Relaxed structures: Sr2Bi2O2S3

In Sr2Bi2O2S3, every Bi atom was replaced by P, As or Sb. Each began in the structure of Sr2Bi2O2S3, and the atoms and the lattice relaxed within its symmetry.

Sr2Bi2O2S3 (C2/m), relaxed in r2SCAN+rVV10:
{"group": "C2/m", "cell": {"a": 13.048, "b": 3.963, "c": 9.403, "beta": 123.91}, "sites": [["Bi", "4i", 0.1917, 0.5, 0.1332], ["O", "4i", 0.1866, 0.5, 0.3489], ["S", "2a", 0, 0, 0], ["S", "4i", 0.1287, 0.5, 0.7134], ["Sr", "4i", 0.098, 0, 0.3925]]}

Sr2P2O2S3 (C2/m), unstable to distortion according to a learned potential, relaxed in PBEsol:
{"group": "C2/m", "cell": {"a": 12.75, "b": 3.67, "c": 9.23, "beta": 128.01}, "sites": [["O", "4i", 0.1816, 0.5, 0.3338], ["P", "4i", 0.1799, 0.5, 0.1605], ["S", "2a", 0, 0, 0], ["S", "4i", 0.1516, 0.5, 0.7105], ["Sr", "4i", 0.0739, 0, 0.3762]]}

Sr2P2O2S3 (C2/m), unstable to distortion according to a learned potential, relaxed in r2SCAN+rVV10:
{"group": "C2/m", "cell": {"a": 12.786, "b": 3.703, "c": 9.147, "beta": 127.21}, "sites": [["O", "4i", 0.1833, 0.5, 0.3331], ["P", "4i", 0.1815, 0.5, 0.1598], ["S", "2a", 0, 0, 0], ["S", "4i", 0.1508, 0.5, 0.7142], ["Sr", "4i", 0.0746, 0, 0.3767]]}

Sr2As2O2S3 (C2/m), unstable to distortion according to a learned potential, relaxed in HSE06:
{"group": "C2/m", "cell": {"a": 12.912, "b": 3.77, "c": 9.386, "beta": 126.6}, "sites": [["As", "4i", 0.186, 0.5, 0.1553], ["O", "4i", 0.184, 0.5, 0.3387], ["S", "2a", 0, 0, 0], ["S", "4i", 0.1459, 0.5, 0.711], ["Sr", "4i", 0.0827, 0, 0.38]]}

Sr2As2O2S3 (C2/m), unstable to distortion according to a learned potential, relaxed in PBEsol:
{"group": "C2/m", "cell": {"a": 12.759, "b": 3.746, "c": 9.196, "beta": 126.29}, "sites": [["As", "4i", 0.1844, 0.5, 0.1483], ["O", "4i", 0.1848, 0.5, 0.3402], ["S", "2a", 0, 0, 0], ["S", "4i", 0.1446, 0.5, 0.7174], ["Sr", "4i", 0.0842, 0, 0.3831]]}

Sr2As2O2S3 (C2/m), unstable to distortion according to a learned potential, relaxed in r2SCAN+rVV10:
{"group": "C2/m", "cell": {"a": 12.804, "b": 3.769, "c": 9.183, "beta": 125.87}, "sites": [["As", "4i", 0.1853, 0.5, 0.1493], ["O", "4i", 0.1853, 0.5, 0.3391], ["S", "2a", 0, 0, 0], ["S", "4i", 0.1443, 0.5, 0.717], ["Sr", "4i", 0.0839, 0, 0.383]]}

Sr2Sb2O2S3 (C2/m), relaxed in r2SCAN+rVV10:
{"group": "C2/m", "cell": {"a": 12.895, "b": 3.888, "c": 9.374, "beta": 124.3}, "sites": [["O", "4i", 0.1852, 0.5, 0.3416], ["S", "2a", 0, 0, 0], ["S", "4i", 0.1329, 0.5, 0.7022], ["Sb", "4i", 0.1923, 0.5, 0.1398], ["Sr", "4i", 0.0932, 0, 0.3886]]}
